Relaxed structures from a DFT study of C2H5 adsorbed on Co/Si-terminated CoSi(100)

They can include metastable forms and reference structures, such as a clean host or a free molecule. Learned potentials proposed many of the starting structures, and made any amorphous part.

A slab (C2Co48H5Si48), relaxed in rev-vdW-DF2 with the first 48 atoms held:
103
Lattice="12.4992 0 0 -3.1248 9.3744 0 0 0 25" pbc="T T F"
Co 0 2.219 6
Co 6.25 2.219 6
Co 3.125 5.344 6
Co 9.374 5.344 6
Co 0 8.469 6
Co 6.25 8.469 6
Si 0.983 0 6.055
Si 7.232 0 6.055
Si 4.107 3.125 6.055
Si 10.357 3.125 6.055
Si 0.983 6.25 6.055
Si 7.232 6.25 6.055
Si 4.687 0.58 6.874
Si 10.937 0.58 6.874
Co 2.468 1.562 6.929
Co 8.718 1.562 6.929
Si 1.562 3.704 6.874
Si 7.812 3.704 6.874
Co -0.657 4.687 6.929
Co 5.593 4.687 6.929
Si -1.562 6.829 6.874
Si 4.687 6.829 6.874
Co 2.468 7.812 6.929
Co 8.718 7.812 6.929
Co 4.687 2.468 8.21
Co 10.937 2.468 8.21
Co 1.562 5.593 8.21
Co 7.812 5.593 8.21
Co -1.562 8.718 8.21
Co 4.687 8.718 8.21
Si 0.58 1.562 8.264
Si 6.829 1.562 8.264
Si 3.704 4.687 8.264
Si 9.954 4.687 8.264
Si 0.58 7.812 8.264
Si 6.829 7.812 8.264
Co 5.344 0 9.139
Co 11.594 0 9.139
Si 3.125 0.983 9.084
Si 9.374 0.983 9.084
Co 2.219 3.125 9.139
Co 8.469 3.125 9.139
Si 0 4.107 9.084
Si 6.25 4.107 9.084
Co -0.906 6.25 9.139
Co 5.344 6.25 9.139
Si 3.125 7.232 9.084
Si 9.374 7.232 9.084
Co 0.018 2.224 10.43
Co 6.262 2.216 10.426
Co 3.14 5.341 10.419
Co 9.383 5.343 10.422
Co 0.012 8.462 10.427
Co 6.261 8.468 10.428
Si 4.108 3.122 10.493
Si 10.364 3.125 10.49
Si 0.98 6.244 10.492
Si 7.231 6.253 10.491
Si -2.14 9.37 10.49
Si 4.107 9.373 10.495
Si 4.697 0.566 11.302
Si 10.945 0.572 11.305
Co 2.488 1.528 11.309
Co 8.733 1.54 11.31
Si 1.578 3.686 11.302
Si 7.814 3.697 11.299
Co 5.609 4.661 11.311
Si -1.547 6.821 11.317
Si 4.692 6.819 11.303
Co 2.482 7.783 11.309
Co 8.732 7.793 11.31
Co -0.634 4.656 11.359
Co 4.742 2.485 12.608
Co 10.987 2.481 12.601
Co 1.599 5.593 12.59
Co 7.851 5.625 12.608
Co 4.729 8.736 12.613
Co -1.525 8.755 12.612
Si 6.865 1.542 12.848
Si 3.729 4.674 12.839
Si 9.959 4.671 12.755
Si 0.595 7.778 12.844
Si 6.855 7.801 12.844
Si 0.603 1.564 12.86
Co 2.244 3.061 13.39
Co 8.465 3.082 13.407
Co -0.942 6.205 13.449
Co 5.335 6.197 13.407
Co 2.211 9.314 13.405
Co 8.459 9.328 13.419
Si 3.229 0.935 13.462
Si 9.468 0.956 13.469
Si 6.351 4.072 13.47
Si 3.209 7.181 13.464
Si 9.459 7.209 13.466
Si 0.12 4.049 13.587
H -0.816 5.893 15.227
C -0.445 4.799 15.293
H 10.084 3.891 15.575
H 0.506 4.928 15.834
C 11.032 4.025 16.123
H 11.41 3.021 16.367
H 10.805 4.549 17.065

A slab (C2Co48H5Si48), relaxed in rev-vdW-DF2 with the first 48 atoms held:
103
Lattice="12.4992 0 0 -3.1248 9.3744 0 0 0 25" pbc="T T F"
Co 0 2.219 6
Co 6.25 2.219 6
Co 3.125 5.344 6
Co 9.374 5.344 6
Co 0 8.469 6
Co 6.25 8.469 6
Si 0.983 0 6.055
Si 7.232 0 6.055
Si 4.107 3.125 6.055
Si 10.357 3.125 6.055
Si 0.983 6.25 6.055
Si 7.232 6.25 6.055
Si 4.687 0.58 6.874
Si 10.937 0.58 6.874
Co 2.468 1.562 6.929
Co 8.718 1.562 6.929
Si 1.562 3.704 6.874
Si 7.812 3.704 6.874
Co -0.657 4.687 6.929
Co 5.593 4.687 6.929
Si -1.562 6.829 6.874
Si 4.687 6.829 6.874
Co 2.468 7.812 6.929
Co 8.718 7.812 6.929
Co 4.687 2.468 8.21
Co 10.937 2.468 8.21
Co 1.562 5.593 8.21
Co 7.812 5.593 8.21
Co -1.562 8.718 8.21
Co 4.687 8.718 8.21
Si 0.58 1.562 8.264
Si 6.829 1.562 8.264
Si 3.704 4.687 8.264
Si 9.954 4.687 8.264
Si 0.58 7.812 8.264
Si 6.829 7.812 8.264
Co 5.344 0 9.139
Co 11.594 0 9.139
Si 3.125 0.983 9.084
Si 9.374 0.983 9.084
Co 2.219 3.125 9.139
Co 8.469 3.125 9.139
Si 0 4.107 9.084
Si 6.25 4.107 9.084
Co -0.906 6.25 9.139
Co 5.344 6.25 9.139
Si 3.125 7.232 9.084
Si 9.374 7.232 9.084
Co 0.016 2.225 10.431
Co 6.262 2.216 10.425
Co 3.141 5.342 10.418
Co 9.384 5.342 10.424
Co 0.012 8.462 10.428
Co 6.261 8.468 10.428
Si 4.109 3.122 10.492
Si 10.363 3.126 10.492
Si 0.98 6.245 10.492
Si 7.232 6.253 10.491
Si -2.14 9.371 10.491
Si 4.107 9.373 10.494
Si 4.696 0.565 11.302
Si 10.944 0.573 11.304
Co 2.488 1.528 11.308
Co 8.733 1.539 11.309
Si 1.579 3.686 11.3
Si 7.814 3.697 11.299
Co 5.61 4.662 11.31
Si -1.547 6.821 11.317
Si 4.692 6.819 11.302
Co 2.483 7.783 11.31
Co 8.732 7.794 11.309
Co -0.634 4.657 11.362
Co 4.742 2.485 12.606
Co 10.986 2.481 12.604
Co 1.603 5.594 12.587
Co 7.852 5.625 12.61
Co 4.73 8.737 12.612
Co -1.524 8.756 12.612
Si 6.863 1.542 12.844
Si 3.732 4.675 12.838
Si 9.959 4.668 12.766
Si 0.596 7.777 12.846
Si 6.856 7.802 12.843
Si 0.605 1.565 12.863
Co 2.248 3.062 13.388
Co 8.462 3.079 13.405
Co -0.944 6.207 13.449
Co 5.337 6.198 13.406
Co 2.211 9.315 13.406
Co 8.459 9.329 13.418
Si 3.23 0.936 13.462
Si 9.467 0.955 13.469
Si 6.35 4.072 13.469
Si 3.212 7.182 13.464
Si 9.457 7.212 13.463
Si 0.129 4.051 13.581
H -0.984 5.78 15.229
C -0.46 4.754 15.29
H -1.265 4.105 15.671
H 1.485 5.554 15.876
C 0.693 4.91 16.286
H 1.145 3.931 16.511
H 0.348 5.354 17.233

A slab (C2Co48H5Si48), relaxed in rev-vdW-DF2 with the first 48 atoms held:
103
Lattice="12.4992 0 0 -3.1248 9.3744 0 0 0 25" pbc="T T F"
Co 0 2.219 6
Co 6.25 2.219 6
Co 3.125 5.344 6
Co 9.374 5.344 6
Co 0 8.469 6
Co 6.25 8.469 6
Si 0.983 0 6.055
Si 7.232 0 6.055
Si 4.107 3.125 6.055
Si 10.357 3.125 6.055
Si 0.983 6.25 6.055
Si 7.232 6.25 6.055
Si 4.687 0.58 6.874
Si 10.937 0.58 6.874
Co 2.468 1.562 6.929
Co 8.718 1.562 6.929
Si 1.562 3.704 6.874
Si 7.812 3.704 6.874
Co -0.657 4.687 6.929
Co 5.593 4.687 6.929
Si -1.562 6.829 6.874
Si 4.687 6.829 6.874
Co 2.468 7.812 6.929
Co 8.718 7.812 6.929
Co 4.687 2.468 8.21
Co 10.937 2.468 8.21
Co 1.562 5.593 8.21
Co 7.812 5.593 8.21
Co -1.562 8.718 8.21
Co 4.687 8.718 8.21
Si 0.58 1.562 8.264
Si 6.829 1.562 8.264
Si 3.704 4.687 8.264
Si 9.954 4.687 8.264
Si 0.58 7.812 8.264
Si 6.829 7.812 8.264
Co 5.344 0 9.139
Co 11.594 0 9.139
Si 3.125 0.983 9.084
Si 9.374 0.983 9.084
Co 2.219 3.125 9.139
Co 8.469 3.125 9.139
Si 0 4.107 9.084
Si 6.25 4.107 9.084
Co -0.906 6.25 9.139
Co 5.344 6.25 9.139
Si 3.125 7.232 9.084
Si 9.374 7.232 9.084
Co 0.012 2.215 10.421
Co 6.265 2.218 10.428
Co 3.134 5.341 10.425
Co 9.386 5.338 10.427
Co 0.016 8.468 10.424
Co 6.266 8.48 10.427
Si 7.237 0.008 10.494
Si 4.108 3.124 10.491
Si 10.352 3.111 10.504
Si 0.983 6.246 10.494
Si 7.233 6.251 10.486
Si -2.14 9.373 10.491
Si 4.696 0.574 11.303
Si 10.951 0.564 11.304
Co 2.486 1.536 11.31
Si 1.568 3.693 11.301
Si 7.821 3.707 11.305
Co -0.64 4.652 11.31
Co 5.602 4.672 11.301
Si -1.547 6.815 11.297
Si 4.69 6.821 11.298
Co 2.48 7.789 11.308
Co 8.74 7.778 11.303
Co 8.74 1.529 11.379
Co 4.733 2.499 12.611
Co 10.968 2.456 12.619
Co 1.604 5.607 12.613
Co 7.853 5.654 12.606
Co -1.496 8.733 12.601
Co 4.729 8.716 12.589
Si 0.612 1.549 12.841
Si 6.853 1.546 12.813
Si 3.732 4.676 12.844
Si 9.981 4.668 12.831
Si 0.621 7.79 12.847
Si 6.848 7.827 12.844
Co 2.215 3.072 13.405
Co 8.432 3.129 13.398
Si 6.331 4.099 13.441
Co -0.903 6.189 13.4
Co 5.332 6.208 13.411
Co 2.217 9.329 13.41
Co 8.525 9.299 13.372
Si 3.229 0.949 13.47
Si 0.085 4.05 13.466
Si 3.214 7.2 13.468
Si 9.493 7.181 13.454
Si 9.509 0.9 13.635
H 8.367 3.053 15.396
C 9.074 0.959 15.512
H 8.082 0.498 15.64
H 10.076 2.87 15.912
C 9.08 2.413 15.988
H 9.796 0.347 16.08
H 8.727 2.518 17.027

A slab (C2Co48H5Si48), relaxed in rev-vdW-DF2 with the first 48 atoms held:
103
Lattice="12.4992 0 0 -3.1248 9.3744 0 0 0 25" pbc="T T F"
Co 0 2.219 6
Co 6.25 2.219 6
Co 3.125 5.344 6
Co 9.374 5.344 6
Co 0 8.469 6
Co 6.25 8.469 6
Si 0.983 0 6.055
Si 7.232 0 6.055
Si 4.107 3.125 6.055
Si 10.357 3.125 6.055
Si 0.983 6.25 6.055
Si 7.232 6.25 6.055
Si 4.687 0.58 6.874
Si 10.937 0.58 6.874
Co 2.468 1.562 6.929
Co 8.718 1.562 6.929
Si 1.562 3.704 6.874
Si 7.812 3.704 6.874
Co -0.657 4.687 6.929
Co 5.593 4.687 6.929
Si -1.562 6.829 6.874
Si 4.687 6.829 6.874
Co 2.468 7.812 6.929
Co 8.718 7.812 6.929
Co 4.687 2.468 8.21
Co 10.937 2.468 8.21
Co 1.562 5.593 8.21
Co 7.812 5.593 8.21
Co -1.562 8.718 8.21
Co 4.687 8.718 8.21
Si 0.58 1.562 8.264
Si 6.829 1.562 8.264
Si 3.704 4.687 8.264
Si 9.954 4.687 8.264
Si 0.58 7.812 8.264
Si 6.829 7.812 8.264
Co 5.344 0 9.139
Co 11.594 0 9.139
Si 3.125 0.983 9.084
Si 9.374 0.983 9.084
Co 2.219 3.125 9.139
Co 8.469 3.125 9.139
Si 0 4.107 9.084
Si 6.25 4.107 9.084
Co -0.906 6.25 9.139
Co 5.344 6.25 9.139
Si 3.125 7.232 9.084
Si 9.374 7.232 9.084
Co 0.011 2.227 10.426
Co 6.262 2.216 10.428
Co 3.139 5.341 10.425
Co 9.389 5.342 10.423
Co 0.015 8.465 10.426
Co 6.263 8.465 10.429
Si 0.984 0 10.481
Si 4.109 3.124 10.495
Si 10.358 3.128 10.495
Si 0.983 6.248 10.49
Si 7.235 6.244 10.496
Si 4.108 9.372 10.493
Si 4.694 0.567 11.306
Si 10.945 0.567 11.305
Co 2.482 1.538 11.305
Co 8.735 1.535 11.314
Si 1.567 3.695 11.307
Si 7.822 3.695 11.305
Co -0.646 4.684 11.328
Co 5.616 4.66 11.314
Si -1.544 6.817 11.314
Si 4.694 6.817 11.306
Co 2.484 7.783 11.31
Co 8.733 7.785 11.307
Co 4.732 2.487 12.612
Co 10.983 2.48 12.61
Co 1.607 5.609 12.603
Co 7.879 5.617 12.622
Co -1.525 8.739 12.586
Co 4.731 8.736 12.612
Si 0.612 1.545 12.844
Si 6.854 1.537 12.843
Si 3.734 4.668 12.839
Si 0.592 7.772 12.828
Si 6.857 7.794 12.843
Si 10.004 4.662 12.855
Co 2.213 3.07 13.409
Co 8.466 3.071 13.406
Co 5.339 6.194 13.411
Co 2.198 9.313 13.413
Co 8.472 9.315 13.416
Si 3.213 0.935 13.469
Si 9.473 0.941 13.475
Si 0.095 4.067 13.492
Si 6.353 4.071 13.475
Si 3.214 7.189 13.474
Si 9.479 7.2 13.454
Co -0.899 6.155 13.563
C -0.833 6.529 15.533
H -0.97 7.615 15.661
H 0.213 6.287 15.785
H 9.645 6.001 16.184
H 10.799 4.657 16.257
C -1.804 5.744 16.4
H -1.631 5.952 17.473

A slab (C2Co48H5Si48), relaxed in rev-vdW-DF2 with the first 48 atoms held:
103
Lattice="12.4992 0 0 -3.1248 9.3744 0 0 0 25" pbc="T T F"
Co 0 2.219 6
Co 6.25 2.219 6
Co 3.125 5.344 6
Co 9.374 5.344 6
Co 0 8.469 6
Co 6.25 8.469 6
Si 0.983 0 6.055
Si 7.232 0 6.055
Si 4.107 3.125 6.055
Si 10.357 3.125 6.055
Si 0.983 6.25 6.055
Si 7.232 6.25 6.055
Si 4.687 0.58 6.874
Si 10.937 0.58 6.874
Co 2.468 1.562 6.929
Co 8.718 1.562 6.929
Si 1.562 3.704 6.874
Si 7.812 3.704 6.874
Co -0.657 4.687 6.929
Co 5.593 4.687 6.929
Si -1.562 6.829 6.874
Si 4.687 6.829 6.874
Co 2.468 7.812 6.929
Co 8.718 7.812 6.929
Co 4.687 2.468 8.21
Co 10.937 2.468 8.21
Co 1.562 5.593 8.21
Co 7.812 5.593 8.21
Co -1.562 8.718 8.21
Co 4.687 8.718 8.21
Si 0.58 1.562 8.264
Si 6.829 1.562 8.264
Si 3.704 4.687 8.264
Si 9.954 4.687 8.264
Si 0.58 7.812 8.264
Si 6.829 7.812 8.264
Co 5.344 0 9.139
Co 11.594 0 9.139
Si 3.125 0.983 9.084
Si 9.374 0.983 9.084
Co 2.219 3.125 9.139
Co 8.469 3.125 9.139
Si 0 4.107 9.084
Si 6.25 4.107 9.084
Co -0.906 6.25 9.139
Co 5.344 6.25 9.139
Si 3.125 7.232 9.084
Si 9.374 7.232 9.084
Co 0.01 2.215 10.426
Co 6.262 2.222 10.427
Co 3.14 5.35 10.427
Co 9.393 5.343 10.423
Co 0.012 8.468 10.426
Co 6.261 8.463 10.422
Si 4.109 3.13 10.492
Si 10.359 3.12 10.493
Si 7.236 6.249 10.487
Si 0.984 6.255 10.491
Si -2.142 9.373 10.494
Si 4.104 9.363 10.497
Si 4.69 0.587 11.29
Si 10.941 0.565 11.302
Co 2.481 1.544 11.306
Co 8.733 1.526 11.308
Si 1.566 3.696 11.299
Si 7.833 3.691 11.296
Co -0.642 4.663 11.308
Co 5.615 4.667 11.324
Si -1.552 6.823 11.305
Si 4.696 6.809 11.326
Co 2.479 7.782 11.339
Co 8.735 7.784 11.31
Co 4.733 2.52 12.614
Co 10.979 2.479 12.612
Co 1.604 5.607 12.592
Co 7.884 5.609 12.598
Co -1.516 8.744 12.615
Co 4.711 8.703 12.607
Si 0.606 1.544 12.847
Si 6.87 1.543 12.848
Si 3.714 4.702 12.822
Si 9.999 4.667 12.847
Si 0.611 7.798 12.84
Si 6.849 7.78 12.832
Co 5.32 0 13.359
Co 2.209 3.08 13.408
Co 8.484 3.065 13.396
Co 5.393 6.141 13.442
Co -0.905 6.201 13.411
Co 8.456 9.316 13.406
Si 9.455 0.917 13.464
Si 3.219 0.963 13.454
Si 6.384 4.045 13.454
Si 0.094 4.073 13.464
Si 9.477 7.196 13.47
Si 3.188 7.217 13.614
H 5.179 5.986 15.326
C 3.202 6.978 15.529
H 2.613 6.073 15.748
H 5.245 7.733 15.814
C 4.669 6.805 15.929
H 2.736 7.819 16.068
H 4.793 6.446 16.964
